Relaxed point defects in Bi2O3 (P21/c)

Each is one defect in a periodic cell, named by the atoms that it adds and removes. Nearby atoms may have rearranged, and its site needn't be the most stable one. Unless it was free, the lattice is the bulk crystal's, which may come from another functional.

One O vacancy (Bi24O35, charge +2), loosely relaxed in r2SCAN:
59
Lattice="5.8691 -8.2245 0.0065 2.9367 8.2245 -6.9164 2.9324 8.2245 6.9229" pbc="T T T"
Bi 5.391 5.592 -5.917
O 6.911 1.632 -5.472
Bi 7.9 -0.361 -5.384
Bi 8.284 3.751 -4.964
O 3.42 5.749 -4.886
Bi 4.941 1.52 -4.424
Bi 4.925 9.616 -4.398
O 6.311 4.447 -4.298
O 5.768 -0.272 -3.556
O 5.791 7.86 -3.551
O 8.862 0.19 -3.409
O 2.494 3.773 -2.562
O 8.337 3.789 -2.539
Bi 3.82 6.663 -2.514
O 5.419 2.464 -2.034
Bi 6.372 4.444 -1.975
Bi 6.434 -3.768 -1.864
Bi 6.76 0.334 -1.553
Bi 6.792 8.49 -1.577
O 7.746 -1.66 -1.404
O 7.788 6.627 -1.421
O 4.839 -0.402 -0.907
Bi 3.454 2.593 -0.929
O 4.855 7.825 -0.905
O 10.726 7.83 -0.866
Bi 9.181 2.747 -0.766
O 4.327 4.344 -0.057
O 4.363 -3.906 0.003
O 10.238 4.415 -0.04
O 7.489 3.792 0.102
O 1.556 3.855 0.102
O 7.472 12.084 0.081
O 6.886 8.645 0.817
O 1.027 0.437 0.882
O 6.855 0.46 0.856
Bi 2.409 5.63 0.941
Bi 8.276 5.663 0.979
O 3.896 1.626 1.434
O 3.849 9.913 1.381
Bi 4.974 -0.356 1.507
Bi 4.954 7.924 1.472
Bi 5.286 3.763 1.908
O 6.305 5.757 1.945
O 6.32 -2.462 2.028
Bi 5.306 12.02 1.979
Bi 7.814 1.525 2.547
O 3.434 4.573 2.64
O 9.25 4.55 2.617
O 8.691 -0.236 3.39
O 5.904 0.215 3.532
O 5.931 8.493 3.481
O 5.549 3.748 4.34
Bi 6.838 6.749 4.307
Bi 6.819 -1.522 4.371
O 8.42 2.407 4.97
Bi 3.732 4.61 5.009
Bi 3.786 8.599 5.327
O 4.742 6.469 5.364
Bi 6.446 2.563 6.042

One O vacancy (Bi24O35, charge +1, atomic moments summing to 0.7 μB), loosely relaxed in r2SCAN:
59
Lattice="5.8691 -8.2245 0.0065 2.9367 8.2245 -6.9164 2.9324 8.2245 6.9229" pbc="T T T"
Bi 5.37 5.596 -5.945
O 6.895 1.635 -5.467
Bi 7.899 -0.353 -5.38
Bi 8.264 3.764 -4.981
O 3.411 5.749 -4.889
Bi 4.938 1.514 -4.4
Bi 4.917 9.661 -4.387
O 6.315 4.476 -4.317
O 5.769 -0.272 -3.537
O 5.788 7.906 -3.537
O 8.869 0.199 -3.4
O 2.497 3.766 -2.563
O 8.345 3.758 -2.583
Bi 3.833 6.664 -2.515
O 5.421 2.461 -2.01
Bi 6.433 -3.77 -1.88
Bi 6.418 4.435 -1.924
Bi 6.773 8.516 -1.557
Bi 6.768 0.353 -1.524
O 7.768 -1.657 -1.396
O 7.79 6.633 -1.432
O 4.838 -0.401 -0.876
Bi 3.455 2.607 -0.919
Bi 9.342 2.668 -0.913
O 4.857 7.802 -0.885
O 10.714 7.845 -0.871
O 4.347 -3.896 -0.037
O 7.494 3.831 0.047
O 4.322 4.36 -0.048
O 10.204 4.429 -0.006
O 1.553 3.867 0.093
O 7.456 12.072 0.085
O 6.882 8.647 0.838
O 1.016 0.441 0.88
O 6.86 0.43 0.867
Bi 2.402 5.64 0.94
Bi 8.294 5.621 0.953
O 3.918 9.89 1.384
Bi 4.957 -0.343 1.523
O 3.91 1.645 1.451
Bi 4.967 7.897 1.496
Bi 5.291 3.777 1.926
Bi 5.297 12.005 1.95
O 6.31 -2.457 2.018
O 6.314 5.763 2.006
Bi 7.858 1.54 2.499
O 9.241 4.51 2.623
O 3.41 4.551 2.633
O 8.697 -0.226 3.38
O 5.915 0.249 3.532
O 5.933 8.484 3.506
O 5.487 3.719 4.34
Bi 6.828 6.734 4.333
Bi 6.809 -1.498 4.368
O 8.408 2.42 4.949
Bi 3.636 4.549 5.018
Bi 3.797 8.579 5.331
O 4.733 6.465 5.368
Bi 6.434 2.566 6.021

One Bi vacancy (Bi23O36, charge -3), loosely relaxed in r2SCAN:
59
Lattice="5.8691 -8.2245 0.0065 2.9367 8.2245 -6.9164 2.9324 8.2245 6.9229" pbc="T T T"
Bi 5.456 5.562 -5.916
O 6.857 1.604 -5.45
Bi 7.998 -0.318 -5.342
Bi 8.371 3.624 -5
O 3.491 5.732 -4.874
Bi 4.924 1.543 -4.369
O 6.379 4.313 -4.343
O 5.738 -0.241 -3.495
O 5.809 7.485 -3.433
O 8.69 0.124 -3.281
O 2.44 3.693 -2.596
O 8.412 3.746 -2.578
Bi 3.92 6.689 -2.583
O 5.419 2.496 -1.963
Bi 6.417 -3.787 -1.896
Bi 6.473 4.465 -1.944
O 5.486 10.723 -1.881
Bi 6.648 8.548 -1.77
Bi 6.798 0.278 -1.551
O 7.828 6.575 -1.373
O 7.622 -1.735 -1.341
O 4.813 -0.387 -0.883
Bi 9.399 2.594 -0.949
O 10.657 7.765 -0.934
O 4.772 7.88 -0.871
Bi 3.496 2.595 -0.802
O 4.31 4.439 -0.065
O 10.184 4.385 -0.051
O 4.376 -3.991 -0.021
O 1.54 3.906 0.065
O 7.407 3.935 0.065
O 7.468 12.089 0.099
O 0.887 0.543 0.743
O 6.86 8.76 0.845
O 6.945 0.228 0.901
Bi 2.313 5.727 0.913
Bi 8.317 5.711 0.86
O 4.397 1.866 1.219
Bi 4.873 -0.19 1.499
Bi 5.007 7.912 1.495
O 3.923 9.935 1.463
Bi 5.297 3.881 1.906
O 6.359 5.953 1.933
O 6.222 -2.517 1.954
Bi 5.268 11.999 1.967
Bi 7.831 1.47 2.503
O 9.253 4.575 2.596
O 3.426 4.665 2.631
O 8.643 -0.284 3.349
O 5.868 0.254 3.516
O 5.94 8.503 3.514
Bi 6.773 -1.518 4.338
O 5.446 3.72 4.381
Bi 6.784 6.747 4.377
O 8.303 2.398 4.918
Bi 3.529 4.479 5.015
O 4.873 6.584 5.534
Bi 3.78 8.586 5.473
Bi 6.357 2.532 6.014

One Bi vacancy (Bi23O36, charge -2, atomic moments summing to 0.9 μB), loosely relaxed in r2SCAN:
59
Lattice="5.8691 -8.2245 0.0065 2.9367 8.2245 -6.9164 2.9324 8.2245 6.9229" pbc="T T T"
Bi 5.457 5.558 -5.925
O 6.852 1.621 -5.49
Bi 7.997 -0.3 -5.343
Bi 8.354 3.624 -5.023
O 3.505 5.732 -4.89
Bi 4.912 1.53 -4.378
O 6.37 4.302 -4.351
O 5.747 -0.227 -3.481
O 5.829 7.472 -3.411
O 8.688 0.141 -3.269
O 2.442 3.656 -2.582
O 8.405 3.717 -2.564
Bi 3.929 6.706 -2.585
O 5.381 2.506 -1.984
Bi 6.475 4.462 -1.963
Bi 6.404 -3.794 -1.905
O 5.503 10.71 -1.877
Bi 6.662 8.526 -1.732
Bi 6.791 0.296 -1.555
O 7.851 6.545 -1.362
O 7.588 -1.728 -1.338
Bi 9.419 2.559 -0.968
O 4.807 -0.36 -0.85
O 10.661 7.77 -0.928
O 4.755 7.898 -0.864
Bi 3.485 2.633 -0.819
O 4.302 4.475 -0.07
O 4.386 -4.011 -0.047
O 10.154 4.369 -0.049
O 7.492 12.089 0.048
O 1.525 3.94 0.062
O 7.334 3.908 0.125
O 0.875 0.584 0.749
O 6.986 0.168 0.92
Bi 8.328 5.663 0.855
Bi 2.242 5.802 0.875
O 6.858 8.691 0.86
O 4.574 1.939 1.247
Bi 4.929 -0.219 1.534
Bi 4.967 7.927 1.516
O 3.944 9.923 1.481
O 6.137 -2.457 1.911
Bi 5.244 3.951 1.883
O 6.348 5.86 1.984
Bi 5.287 12 1.957
Bi 7.833 1.475 2.52
O 9.288 4.574 2.602
O 3.4 4.694 2.622
O 8.661 -0.27 3.363
O 5.892 0.249 3.534
O 5.945 8.494 3.517
O 5.442 3.697 4.286
Bi 6.793 -1.523 4.358
Bi 6.788 6.761 4.426
O 8.3 2.381 4.89
Bi 3.538 4.471 4.991
O 4.869 6.579 5.542
Bi 3.787 8.598 5.474
Bi 6.361 2.512 6.002

One interstitial O atom (Bi24O37, charge -2), loosely relaxed in r2SCAN:
61
Lattice="5.8691 -8.2245 0.0065 2.9367 8.2245 -6.9164 2.9324 8.2245 6.9229" pbc="T T T"
Bi 5.369 5.612 -5.998
Bi 7.894 -0.306 -5.459
O 7.204 1.779 -5.502
Bi 8.308 3.783 -5.005
O 3.434 5.683 -4.954
O 6.388 4.543 -4.347
Bi 4.946 9.687 -4.327
O 5.841 -0.355 -3.453
O 5.8 7.937 -3.485
O 3.053 8.473 -3.364
O 8.394 3.641 -2.593
Bi 3.894 6.691 -2.564
O 2.563 3.713 -2.54
O 5.492 10.603 -2.079
Bi 6.503 -3.748 -1.948
O 5.439 2.387 -1.932
Bi 6.478 4.393 -1.923
Bi 6.718 0.349 -1.553
O 7.792 6.414 -1.452
O 7.82 -1.676 -1.404
Bi 6.781 8.526 -1.31
O 4.826 -0.453 -0.864
Bi 9.349 2.544 -0.898
Bi 3.499 2.565 -0.918
O 10.803 7.765 -0.866
O 4.861 7.649 -0.82
O 4.381 -3.852 -0.073
O 4.326 4.352 -0.072
O 4.456 12.472 -0.1
O 7.462 3.766 0.008
O 1.562 3.894 0.089
O 7.502 12.052 0.064
O 8.317 8.093 0.714
O 6.108 9.465 0.746
O 1.109 0.339 0.828
O 6.805 0.458 0.928
Bi 2.432 5.663 0.889
Bi 8.297 5.656 0.882
O 3.996 1.668 1.523
O 3.631 9.923 1.491
Bi 4.939 -0.355 1.583
Bi 4.761 8.044 1.56
Bi 5.309 3.816 1.896
O 6.342 5.822 1.916
Bi 5.342 11.926 1.906
O 6.386 -2.355 2.048
Bi 7.897 9.508 2.224
Bi 7.691 1.553 2.645
O 9.332 4.508 2.635
O 3.418 4.563 2.596
O 8.679 -0.203 3.407
O 6.027 8.448 3.407
O 5.9 0.178 3.599
O 5.49 3.69 4.323
Bi 6.843 6.68 4.324
Bi 6.809 -1.577 4.381
O 8.434 2.449 4.965
Bi 3.545 4.374 5.003
O 4.875 6.55 5.398
Bi 3.879 8.539 5.405
Bi 6.477 2.586 6.035

One interstitial O atom (Bi24O37, charge -1, atomic moments summing to 0.9 μB), loosely relaxed in r2SCAN:
61
Lattice="5.8691 -8.2245 0.0065 2.9367 8.2245 -6.9164 2.9324 8.2245 6.9229" pbc="T T T"
Bi 5.388 5.63 -6.014
O 7.149 1.736 -5.531
Bi 7.936 -0.333 -5.426
Bi 8.306 3.761 -5.025
O 3.462 5.718 -4.951
Bi 4.997 1.265 -4.611
O 6.392 4.524 -4.364
Bi 4.961 9.699 -4.336
O 5.81 7.952 -3.459
O 5.871 -0.363 -3.396
O 3.066 8.486 -3.353
O 8.381 3.626 -2.606
O 2.529 3.701 -2.596
Bi 3.893 6.7 -2.549
O 5.429 2.385 -1.973
Bi 6.454 4.383 -1.976
O 5.507 10.604 -2.039
Bi 6.503 -3.739 -1.927
Bi 6.74 0.335 -1.512
O 7.812 -1.684 -1.394
O 7.795 6.394 -1.39
Bi 6.741 8.553 -1.351
Bi 3.487 2.569 -0.952
Bi 9.353 2.565 -0.917
O 4.839 -0.467 -0.838
O 4.838 7.695 -0.818
O 10.808 7.747 -0.849
O 4.385 -3.855 -0.091
O 4.316 4.345 -0.095
O 10.243 4.337 -0.116
O 7.427 3.774 0.004
O 1.55 3.912 0.053
O 7.482 12.091 0.051
O 1.123 0.35 0.843
Bi 8.226 5.655 0.837
O 8.288 7.911 0.837
O 6.198 9.446 0.763
O 6.829 0.411 0.95
Bi 2.429 5.667 0.901
O 4.001 1.654 1.503
O 3.667 9.953 1.514
Bi 4.945 -0.373 1.594
Bi 4.795 8.065 1.567
Bi 5.293 3.783 1.871
O 6.324 5.809 1.893
Bi 5.339 11.991 1.863
O 6.379 -2.399 2.046
Bi 7.702 1.531 2.647
O 3.403 4.523 2.578
O 9.346 4.694 2.552
O 8.681 -0.223 3.419
O 6.046 8.447 3.435
O 5.899 0.168 3.618
O 5.492 3.703 4.307
Bi 6.859 6.68 4.35
Bi 6.823 -1.577 4.398
O 8.42 2.453 4.953
Bi 3.564 4.405 4.976
O 4.88 6.547 5.41
Bi 3.874 8.536 5.409
Bi 6.469 2.591 6.014

One interstitial Bi atom (Bi25O36, charge +5), loosely relaxed in r2SCAN:
61
Lattice="5.8691 -8.2245 0.0065 2.9367 8.2245 -6.9164 2.9324 8.2245 6.9229" pbc="T T T"
Bi 5.484 5.615 -6.143
O 6.523 1.637 -5.569
Bi 8.478 -0.502 -5.358
Bi 8.324 3.693 -5.083
O 3.469 5.757 -5.054
O 6.281 4.218 -4.343
Bi 4.974 2.278 -4.187
O 5.498 0.099 -3.522
O 5.933 8.037 -3.514
O 3.182 8.499 -3.331
O 8.431 3.583 -2.657
O 2.455 3.751 -2.674
Bi 3.854 6.705 -2.36
O 5.409 2.576 -2.033
Bi 6.548 4.43 -2.048
O 5.582 10.567 -1.981
Bi 6.387 -3.776 -1.911
Bi 6.679 8.677 -1.594
O 7.755 -1.619 -1.412
Bi 6.679 0.326 -1.399
Bi 9.386 2.262 -1.129
Bi 3.375 2.737 -0.944
O 8.102 6.343 -0.937
O 4.776 7.965 -0.861
O 4.795 -0.479 -0.848
O 10.859 7.711 -0.801
O 10.067 4.163 -0.163
O 4.364 -3.918 -0.117
O 7.24 3.355 -0.075
O 4.233 4.487 -0.104
O 1.488 3.905 0.014
O 7.449 12.083 0.044
Bi 8.253 4.954 0.659
O 6.9 0.237 0.906
O 1.471 0.312 0.86
Bi 2.314 5.7 0.937
O 6.658 9.054 0.992
Bi 8.388 7.888 1.288
O 3.833 9.928 1.466
Bi 4.958 -0.407 1.641
O 4.17 1.79 1.555
Bi 4.823 8.007 1.621
O 6.791 6.052 1.683
Bi 5.292 11.991 1.847
Bi 5.149 3.773 1.883
O 6.175 -2.53 1.99
O 9.342 4.801 2.423
Bi 2.162 1.587 2.514
Bi 7.742 1.48 2.561
O 3.262 4.491 2.586
O 8.69 -0.261 3.399
O 5.923 0.147 3.628
O 5.664 8.426 3.624
O 5.432 3.748 4.262
Bi 6.784 6.772 4.366
Bi 6.935 -1.546 4.471
O 8.375 2.45 4.831
Bi 3.575 4.489 4.997
Bi 3.912 8.577 5.294
O 4.873 6.484 5.55
Bi 6.396 2.579 5.907

One interstitial Bi atom (Bi25O36, charge +3), loosely relaxed in r2SCAN:
61
Lattice="5.8691 -8.2245 0.0065 2.9367 8.2245 -6.9164 2.9324 8.2245 6.9229" pbc="T T T"
Bi 5.342 5.684 -6.035
O 6.892 1.624 -5.511
Bi 7.887 -0.339 -5.395
Bi 8.29 3.806 -5.134
O 3.378 5.745 -4.91
Bi 4.952 1.327 -4.465
Bi 4.865 9.832 -4.46
O 6.343 4.456 -4.391
O 5.803 8.13 -3.57
O 5.783 -0.379 -3.509
O 8.85 0.267 -3.439
O 8.459 3.553 -2.664
Bi 3.843 6.733 -2.653
O 2.591 3.809 -2.553
O 5.399 2.369 -2.203
Bi 6.514 4.216 -2.215
O 5.389 10.744 -2.072
Bi 6.494 -3.747 -1.902
Bi 6.731 8.899 -1.744
O 7.826 -1.664 -1.474
Bi 6.786 0.296 -1.544
O 7.699 6.755 -1.502
O 4.813 7.966 -1
Bi 9.343 2.522 -0.901
Bi 3.516 2.648 -0.936
O 10.709 7.851 -0.864
O 4.885 -0.444 -0.842
O 4.31 -3.782 -0.114
O 4.364 4.421 -0.036
Bi 6.037 6.347 -0.021
O 4.461 12.447 0.027
O 7.561 3.828 0.06
O 1.563 3.87 0.071
O 7.412 12.127 0.072
O 1.014 0.376 0.869
O 6.892 0.508 0.901
Bi 2.371 5.661 0.937
O 6.734 8.361 0.869
Bi 8.672 5.345 1.059
O 3.901 1.729 1.418
Bi 4.973 -0.265 1.499
O 3.946 9.967 1.598
O 6.284 -2.418 1.979
Bi 4.643 8.047 1.997
Bi 5.54 11.904 2.009
Bi 5.213 3.693 2.073
O 6.473 5.622 2.133
Bi 7.768 1.678 2.61
O 3.349 4.585 2.62
O 9.394 4.259 2.675
O 8.717 -0.12 3.418
O 5.937 0.412 3.555
O 5.906 8.489 3.662
Bi 6.738 -1.384 4.397
O 5.329 3.72 4.364
Bi 6.798 6.652 4.451
O 8.368 2.476 4.955
Bi 3.439 4.541 5.057
O 4.819 6.58 5.54
Bi 3.826 8.637 5.505
Bi 6.399 2.639 6.019

One interstitial Bi atom (Bi25O36, charge +4, atomic moments summing to 0.9 μB), loosely relaxed in r2SCAN:
61
Lattice="5.8691 -8.2245 0.0065 2.9367 8.2245 -6.9164 2.9324 8.2245 6.9229" pbc="T T T"
Bi 5.442 5.611 -6.138
O 6.541 1.65 -5.552
Bi 8.446 -0.53 -5.379
Bi 8.325 3.713 -5.074
O 3.423 5.721 -5.09
O 6.28 4.237 -4.323
Bi 5.001 2.309 -4.156
O 5.509 0.084 -3.538
O 5.938 8.012 -3.541
O 3.196 8.484 -3.357
O 8.447 3.632 -2.627
O 2.486 3.711 -2.625
Bi 3.872 6.686 -2.39
O 5.427 2.556 -1.997
Bi 6.555 4.437 -1.982
O 5.559 10.577 -2.047
Bi 6.406 -3.795 -1.937
Bi 6.736 8.627 -1.637
O 7.779 -1.613 -1.425
Bi 6.696 0.35 -1.422
Bi 9.407 2.303 -1.109
O 7.96 6.531 -1.139
O 4.81 -0.429 -0.86
Bi 3.388 2.708 -0.903
O 4.833 7.903 -0.883
O 10.84 7.704 -0.803
O 4.359 -3.911 -0.093
O 7.286 3.383 -0.052
O 10.156 4.138 -0.149
O 4.248 4.479 -0.089
O 1.505 3.883 0.046
O 7.469 12.058 0.03
Bi 8.288 5.032 0.715
O 1.443 0.288 0.859
O 6.919 0.258 0.883
Bi 2.314 5.693 0.927
O 6.629 9.111 0.988
Bi 8.347 7.913 1.258
O 3.855 9.92 1.444
Bi 4.971 -0.375 1.6
O 4.176 1.808 1.587
Bi 4.853 7.959 1.604
O 6.693 6.213 1.791
Bi 5.273 11.879 1.845
Bi 5.146 3.789 1.919
O 6.172 -2.506 1.98
Bi 7.768 1.497 2.548
Bi 2.143 1.577 2.532
O 9.288 4.51 2.542
O 3.266 4.516 2.595
O 8.69 -0.249 3.386
O 5.933 0.181 3.589
O 5.659 8.404 3.621
O 5.411 3.746 4.269
Bi 6.796 6.762 4.351
Bi 6.875 -1.541 4.465
O 8.375 2.442 4.838
Bi 3.528 4.475 5.009
Bi 3.906 8.553 5.28
O 4.869 6.479 5.549
Bi 6.389 2.596 5.917

One interstitial Bi atom (Bi25O36, charge +2, atomic moments summing to 0.8 μB), loosely relaxed in r2SCAN:
61
Lattice="5.8691 -8.2245 0.0065 2.9367 8.2245 -6.9164 2.9324 8.2245 6.9229" pbc="T T T"
Bi 5.352 5.684 -6.025
O 6.907 1.633 -5.493
Bi 7.853 -0.359 -5.39
Bi 8.283 3.833 -5.089
O 3.38 5.758 -4.916
Bi 4.863 9.827 -4.46
Bi 4.961 1.37 -4.435
O 6.348 4.494 -4.349
O 5.819 8.116 -3.617
O 5.814 -0.344 -3.502
O 8.858 0.268 -3.453
Bi 3.875 6.753 -2.659
O 8.497 3.612 -2.648
O 2.572 3.772 -2.575
O 5.435 2.364 -2.177
Bi 6.557 4.26 -2.121
O 5.45 10.737 -2.112
Bi 6.498 -3.744 -1.913
Bi 6.79 8.809 -1.766
O 7.686 6.706 -1.673
O 7.866 -1.658 -1.472
Bi 6.813 0.313 -1.535
O 4.822 8.05 -1.077
Bi 3.513 2.592 -0.967
Bi 9.399 2.465 -0.924
O 10.671 7.844 -0.854
O 4.934 -0.465 -0.829
O 4.302 -3.773 -0.095
O 4.339 4.36 -0.031
O 4.451 12.447 -0.024
O 7.573 3.672 0.078
O 1.572 3.856 0.055
Bi 5.812 6.35 0.126
O 7.416 12.13 0.087
O 0.984 0.366 0.876
O 6.884 0.504 0.895
Bi 2.411 5.652 0.912
O 6.754 8.352 0.911
Bi 8.569 5.327 0.966
O 3.885 1.709 1.392
Bi 4.971 -0.292 1.507
O 3.884 10.001 1.494
O 6.289 -2.395 1.985
Bi 5.504 11.933 1.977
Bi 5.192 3.645 2.097
Bi 4.682 8.135 2.09
O 6.472 5.559 2.176
Bi 7.735 1.698 2.564
O 9.392 4.345 2.64
O 3.339 4.562 2.624
O 8.678 -0.071 3.422
O 5.933 0.411 3.516
O 5.994 8.572 3.792
Bi 6.732 -1.415 4.354
O 5.333 3.703 4.376
Bi 6.817 6.673 4.476
O 8.363 2.501 4.96
Bi 3.436 4.524 5.061
O 4.834 6.6 5.547
Bi 3.786 8.639 5.531
Bi 6.404 2.641 6.035

O in place of one Bi atom (Bi23O37, charge +1), loosely relaxed in r2SCAN:
60
Lattice="5.8691 -8.2245 0.0065 2.9367 8.2245 -6.9164 2.9324 8.2245 6.9229" pbc="T T T"
Bi 5.374 5.621 -5.953
O 4.131 8.402 -5.798
O 6.89 1.651 -5.565
Bi 7.869 -0.368 -5.259
Bi 8.343 3.727 -4.983
O 3.389 5.718 -4.929
O 5.02 8.855 -4.74
Bi 4.921 1.586 -4.395
O 6.345 4.435 -4.314
O 5.497 7.732 -3.946
O 5.785 -0.174 -3.547
O 8.579 0.103 -3.246
O 2.467 3.713 -2.539
O 8.353 3.718 -2.481
Bi 3.753 6.648 -2.521
Bi 9.689 6.697 -2.439
O 5.32 2.513 -2.077
Bi 6.415 4.449 -1.994
Bi 6.392 -3.796 -1.857
O 5.54 10.682 -1.781
Bi 6.78 0.358 -1.553
Bi 6.648 8.652 -1.483
O 7.677 -1.676 -1.359
O 7.792 6.567 -1.383
Bi 9.436 2.503 -0.961
O 4.735 7.886 -0.958
O 4.839 -0.358 -0.839
Bi 3.46 2.674 -0.823
O 10.814 7.789 -0.826
O 4.289 4.527 -0.078
O 4.411 -3.969 -0.026
O 10.03 4.34 -0.01
O 7.528 12.093 -0.024
O 1.504 3.967 0.113
O 7.096 3.86 0.405
O 6.791 8.756 0.757
O 7.079 0.183 0.942
Bi 8.284 5.573 0.932
Bi 2.246 5.82 0.918
O 4.77 2.056 1.309
O 3.92 9.923 1.432
Bi 5.039 -0.171 1.558
Bi 4.902 7.961 1.566
Bi 5.241 4.012 1.828
O 6.149 -2.383 2.012
Bi 5.258 11.996 1.951
O 6.29 5.832 2.097
Bi 7.823 1.533 2.539
O 9.265 4.56 2.644
O 3.398 4.7 2.576
O 2.977 8.064 3.388
O 5.965 8.518 3.473
O 6.017 0.261 3.575
O 5.474 3.676 4.079
Bi 6.835 6.759 4.41
Bi 3.605 4.461 4.928
O 8.389 2.387 4.953
Bi 3.855 8.568 5.312
O 4.878 6.557 5.408
Bi 6.442 2.522 6.053

O in place of one Bi atom (Bi23O37, charge +3), loosely relaxed in r2SCAN:
60
Lattice="5.8691 -8.2245 0.0065 2.9367 8.2245 -6.9164 2.9324 8.2245 6.9229" pbc="T T T"
Bi 5.386 5.534 -5.998
O 6.897 1.667 -5.517
Bi 7.776 -0.368 -5.183
Bi 8.327 3.724 -4.981
O 3.425 5.767 -4.938
O 4.944 9.046 -4.866
O 5.698 8.021 -4.386
Bi 4.909 1.603 -4.349
O 6.336 4.419 -4.292
O 5.838 -0.169 -3.539
O 8.643 0.077 -3.25
O 8.347 3.677 -2.465
O 2.513 3.791 -2.518
Bi 3.714 6.576 -2.46
Bi 9.678 6.666 -2.401
O 5.335 2.455 -2.056
Bi 6.413 4.417 -2.003
Bi 6.395 -3.807 -1.837
O 5.521 10.624 -1.776
Bi 6.798 0.372 -1.538
O 7.787 6.527 -1.364
Bi 6.682 8.631 -1.359
O 7.718 -1.706 -1.335
O 4.761 7.834 -0.969
Bi 9.431 2.482 -0.935
Bi 3.47 2.68 -0.82
O 10.754 7.809 -0.817
O 4.879 -0.422 -0.749
O 4.418 -4.018 -0.027
O 9.997 4.338 0.012
O 4.282 4.518 -0.035
O 7.543 12.003 -0.031
O 1.493 3.939 0.13
O 7.059 3.812 0.503
O 6.807 8.706 0.82
Bi 2.278 5.766 0.93
O 7.176 0.193 0.956
O 1.117 0.39 1.05
Bi 8.246 5.544 0.966
O 4.794 2.023 1.227
Bi 5.17 -0.181 1.547
O 3.98 9.943 1.487
Bi 4.888 7.944 1.632
O 6.075 -2.324 1.938
Bi 5.239 3.962 1.854
Bi 5.264 12.034 1.96
O 6.265 5.795 2.211
Bi 7.889 1.577 2.569
O 3.366 4.604 2.586
O 9.277 4.579 2.676
O 3 8.07 3.402
O 5.985 8.504 3.519
O 6.008 0.22 3.558
O 5.473 3.584 4.052
Bi 6.808 6.713 4.419
Bi 3.599 4.366 4.914
O 8.462 2.346 4.959
Bi 3.818 8.526 5.335
O 4.872 6.52 5.398
Bi 6.47 2.46 6.07

O in place of one Bi atom (Bi23O37, charge -1), loosely relaxed in r2SCAN:
60
Lattice="5.8691 -8.2245 0.0065 2.9367 8.2245 -6.9164 2.9324 8.2245 6.9229" pbc="T T T"
Bi 5.391 5.604 -5.9
O 4.116 8.343 -5.785
O 6.922 1.617 -5.384
Bi 7.854 -0.383 -5.23
Bi 8.358 3.693 -4.94
O 3.411 5.7 -4.841
O 5.017 8.817 -4.739
Bi 4.951 1.601 -4.343
O 6.368 4.423 -4.317
O 5.457 7.717 -3.877
O 5.752 -0.215 -3.53
O 8.577 0.053 -3.22
O 2.459 3.748 -2.567
O 8.395 3.782 -2.541
Bi 3.749 6.586 -2.509
O 5.392 2.496 -2.07
Bi 6.411 -3.796 -1.852
Bi 6.454 4.482 -1.918
O 5.501 10.696 -1.758
Bi 6.802 0.299 -1.534
Bi 6.613 8.694 -1.52
O 7.775 6.613 -1.429
O 7.688 -1.724 -1.341
O 4.86 -0.446 -0.877
Bi 9.362 2.604 -0.908
O 4.77 7.826 -0.938
Bi 3.517 2.603 -0.802
O 10.819 7.785 -0.796
O 4.324 4.446 -0.064
O 4.396 -3.955 0
O 10.152 4.389 -0.025
O 1.531 3.899 0.11
O 7.372 3.909 0.093
O 7.456 12.094 0.121
O 6.8 8.819 0.732
O 7.055 0.181 0.927
Bi 8.309 5.666 0.889
Bi 2.35 5.682 0.993
O 4.6 1.874 1.117
O 3.904 9.926 1.429
Bi 4.987 -0.197 1.471
Bi 4.97 7.926 1.519
Bi 5.324 3.88 1.923
O 6.364 5.994 1.968
Bi 5.258 11.983 1.975
O 6.28 -2.482 2.09
Bi 7.827 1.517 2.517
O 9.228 4.57 2.607
O 3.42 4.608 2.651
O 2.93 8.049 3.411
O 5.981 0.29 3.535
O 5.943 8.522 3.483
Bi 6.81 6.72 4.327
Bi 6.743 -1.496 4.425
O 5.466 3.732 4.41
O 8.334 2.408 4.917
Bi 3.541 4.48 5.043
Bi 3.845 8.564 5.321
O 4.859 6.586 5.401
Bi 6.392 2.58 6.033

O in place of one Bi atom (Bi23O37, charge -3), loosely relaxed in r2SCAN:
60
Lattice="5.8691 -8.2245 0.0065 2.9367 8.2245 -6.9164 2.9324 8.2245 6.9229" pbc="T T T"
Bi 5.447 5.578 -5.835
O 6.844 1.6 -5.485
Bi 7.996 -0.32 -5.356
Bi 8.39 3.609 -5.026
O 3.433 5.714 -4.895
Bi 4.94 1.629 -4.389
O 6.334 4.204 -4.377
O 5.953 8.232 -3.689
O 5.82 6.77 -3.634
O 5.71 -0.175 -3.51
O 8.675 0.067 -3.281
O 2.435 3.815 -2.592
O 8.424 3.834 -2.593
Bi 3.716 6.569 -2.48
O 5.41 2.55 -1.995
Bi 6.484 4.569 -2.001
Bi 6.364 -3.762 -1.883
O 5.481 10.75 -1.806
Bi 6.653 8.723 -1.606
Bi 6.734 0.367 -1.546
O 7.81 6.643 -1.411
O 7.547 -1.682 -1.315
O 4.818 7.82 -0.98
O 10.656 7.798 -0.953
O 4.75 -0.276 -0.914
Bi 9.353 2.663 -0.944
Bi 3.505 2.644 -0.824
O 4.274 4.504 -0.073
O 4.427 -3.988 -0.026
O 7.39 4 0.039
O 10.158 4.437 -0.046
O 1.507 3.94 0.071
O 7.482 12.074 0.098
O 0.868 0.572 0.739
O 6.798 8.833 0.827
O 6.938 0.283 0.874
Bi 8.304 5.755 0.861
Bi 2.272 5.755 0.951
O 4.42 1.937 1.169
O 3.888 9.962 1.399
Bi 4.845 -0.116 1.516
Bi 4.962 7.952 1.523
Bi 5.284 3.942 1.893
O 6.344 6.015 1.943
O 6.192 -2.527 1.971
Bi 5.229 12.01 1.959
Bi 7.799 1.508 2.493
O 9.212 4.6 2.583
O 3.408 4.701 2.643
O 8.686 -0.223 3.317
O 5.928 0.322 3.491
O 5.894 8.548 3.479
Bi 6.749 -1.476 4.332
O 5.453 3.762 4.375
Bi 6.77 6.805 4.356
O 8.313 2.426 4.896
Bi 3.555 4.533 5.05
O 4.833 6.611 5.461
Bi 3.778 8.619 5.452
Bi 6.361 2.568 6.014
